Relaxed structures: Fm-3m CaS(100) on Fm-3m TbN(100)

4 cells of CaS(100) on 5 of TbN(100), with [01-1] along [01-3]; the film is strained by −3.3% and −3.3% in the plane and +1.2% along its normal. The learned potential PET-MAD placed the film on the substrate, for up to three pairs of terminations. DFT then relaxed up to 6 Å on each side of the interface, with the rest of the substrate held and the rest of the film rigid, and the same atoms of each slab alone.

The interface (28 Ca, 45 N, 28 S and 45 Tb atoms), relaxed in r2SCAN+rVV10:
146
Lattice="3.4758 6.9516 0 -6.9516 3.4758 0 0 0 53.76" pbc="T T F"
Tb -3.476 3.474 6.921
Tb 0 3.474 6.921
Tb -3.476 6.95 6.921
Tb 0 6.95 6.921
Tb -3.476 10.425 6.921
N -1.743 1.734 6.954
N -5.219 5.21 6.954
N -1.743 5.21 6.954
N 1.733 5.21 6.954
N -1.743 8.686 6.954
Tb -1.734 1.739 9.293
N -3.481 3.474 9.277
N -0.005 3.474 9.277
Tb -5.21 5.214 9.293
Tb -1.734 5.214 9.293
Tb 1.742 5.214 9.293
N -3.481 6.95 9.277
N -0.005 6.95 9.277
N 3.47 6.95 9.277
Tb -1.734 8.69 9.293
Tb 0 0 11.737
N -1.738 1.738 11.737
Tb -3.476 3.476 11.737
Tb 0 3.476 11.737
N -5.214 5.214 11.737
N -1.738 5.214 11.737
N 1.738 5.214 11.737
Tb -3.476 6.952 11.737
Tb 0 6.952 11.737
N -1.738 8.69 11.737
N 0 0 14.194
Tb -1.738 1.738 14.194
N -3.476 3.476 14.194
N 0 3.476 14.194
Tb -5.214 5.214 14.194
Tb -1.738 5.214 14.194
Tb 1.738 5.214 14.194
N -3.476 6.952 14.194
N 0 6.952 14.194
Tb -1.738 8.69 14.194
Tb 0 0 16.652
N -1.738 1.738 16.652
Tb -3.476 3.476 16.652
Tb 0 3.476 16.652
N -5.214 5.214 16.652
N -1.738 5.214 16.652
N 1.738 5.214 16.652
Tb -3.476 6.952 16.652
Tb 0 6.952 16.652
N -1.738 8.69 16.652
N 0 0 19.11
Tb -1.738 1.738 19.11
N -3.476 3.476 19.11
N 0 3.476 19.11
Tb -5.214 5.214 19.11
Tb -1.738 5.214 19.11
Tb 1.738 5.214 19.11
N -3.476 6.952 19.11
N 0 6.952 19.11
Tb -1.738 8.69 19.11
Tb 0 0 21.568
N -1.738 1.738 21.568
Tb -3.476 3.476 21.568
Tb 0 3.476 21.568
N -5.214 5.214 21.568
N -1.738 5.214 21.568
N 1.738 5.214 21.568
Tb -3.476 6.952 21.568
Tb 0 6.952 21.568
N -1.738 8.69 21.568
Tb -1.755 1.721 24.021
N -6.923 3.468 24.049
N 0 3.477 24.042
Tb -5.198 5.196 24.022
Tb -1.752 5.233 24.023
Tb 1.758 5.227 24.024
N -3.469 6.978 24.047
N -0.025 6.956 24.05
N -3.481 3.449 24.051
Tb -1.738 8.687 24.056
N -1.694 1.692 26.331
Tb -0.003 3.475 26.322
N -1.788 5.175 26.337
N -5.173 5.255 26.332
N 1.703 5.258 26.338
Tb 0.026 0.056 26.462
Tb -3.419 3.453 26.458
Tb -0.015 6.894 26.465
Tb -3.533 6.97 26.47
N -1.729 8.684 26.588
Ca -1.697 8.658 29.286
S -2.58 2.622 29.547
S -6.089 4.288 29.544
S -0.767 6.065 29.542
S -4.278 7.727 29.54
Ca -3.42 5.177 29.691
Ca 1.783 6.911 29.691
Ca 0.05 3.434 29.783
S -1.689 8.65 32.434
Ca -2.586 2.564 32.452
S 0.05 3.436 32.492
Ca -6.029 4.276 32.452
S -3.426 5.175 32.47
Ca -0.822 6.072 32.452
S 1.788 6.911 32.47
Ca -4.266 7.784 32.453
S -2.556 2.567 35.327
Ca 0.05 3.436 35.327
S -6.032 4.305 35.327
Ca -3.425 5.174 35.327
S -0.819 6.043 35.327
Ca 1.788 6.912 35.327
S -4.294 7.781 35.327
Ca -1.687 8.649 35.327
Ca -2.556 2.567 38.204
S 0.05 3.436 38.204
Ca -6.032 4.305 38.204
S -3.425 5.174 38.204
Ca -0.819 6.043 38.204
S 1.788 6.912 38.204
Ca -4.294 7.781 38.204
S -1.687 8.649 38.204
S -2.556 2.567 41.081
Ca 0.05 3.436 41.081
S -6.032 4.305 41.081
Ca -3.425 5.174 41.081
S -0.819 6.043 41.081
Ca 1.788 6.912 41.081
S -4.294 7.781 41.081
Ca -1.687 8.649 41.081
S 0.053 3.438 43.933
S -3.423 5.176 43.933
S 1.791 6.914 43.933
S -1.685 8.652 43.933
Ca -2.553 2.569 43.965
Ca -6.028 4.307 43.965
Ca -0.815 6.045 43.965
Ca -4.291 7.783 43.965
S -2.554 2.568 46.848
Ca 0.053 3.436 46.761
S -6.03 4.306 46.848
Ca -3.423 5.174 46.761
S -0.816 6.044 46.848
Ca 1.791 6.912 46.761
S -4.292 7.782 46.848
Ca -1.685 8.65 46.761

The strained slab of Fm-3m CaS(100) alone (28 Ca and 28 S atoms), relaxed in r2SCAN+rVV10:
56
Lattice="3.4758 6.9516 0 -6.9516 3.4758 0 0 0 30.72" pbc="T T F"
S -2.548 2.561 6.713
S -6.024 4.299 6.713
S -0.81 6.037 6.713
S -4.286 7.775 6.713
Ca 0.059 3.43 6.81
Ca -3.417 5.168 6.81
Ca 1.797 6.906 6.81
Ca -1.679 8.643 6.81
Ca -2.548 2.561 9.599
S 0.058 3.43 9.622
Ca -6.024 4.299 9.6
S -3.417 5.168 9.622
Ca -0.81 6.037 9.6
S 1.796 6.906 9.622
Ca -4.286 7.775 9.6
S -1.679 8.644 9.622
S -2.549 2.561 12.48
Ca 0.058 3.43 12.48
S -6.024 4.299 12.48
Ca -3.417 5.168 12.48
S -0.811 6.037 12.48
Ca 1.796 6.906 12.48
S -4.287 7.775 12.48
Ca -1.68 8.644 12.48
Ca -2.549 2.561 15.358
S 0.058 3.43 15.358
Ca -6.024 4.299 15.358
S -3.417 5.168 15.358
Ca -0.811 6.037 15.358
S 1.796 6.906 15.358
Ca -4.287 7.775 15.358
S -1.68 8.644 15.358
S -2.549 2.561 18.235
Ca 0.058 3.43 18.235
S -6.024 4.299 18.235
Ca -3.417 5.168 18.235
S -0.811 6.037 18.235
Ca 1.796 6.906 18.235
S -4.287 7.775 18.235
Ca -1.68 8.644 18.235
Ca -2.545 2.563 21.119
S 0.061 3.433 21.086
Ca -6.021 4.301 21.119
S -3.415 5.171 21.086
Ca -0.807 6.039 21.119
S 1.799 6.908 21.086
Ca -4.283 7.777 21.119
S -1.677 8.646 21.086
Ca 0.061 3.431 23.915
Ca -3.415 5.168 23.915
Ca 1.799 6.906 23.915
Ca -1.677 8.644 23.915
S -2.546 2.562 24.001
S -6.022 4.3 24.001
S -0.808 6.038 24.001
S -4.284 7.776 24.001
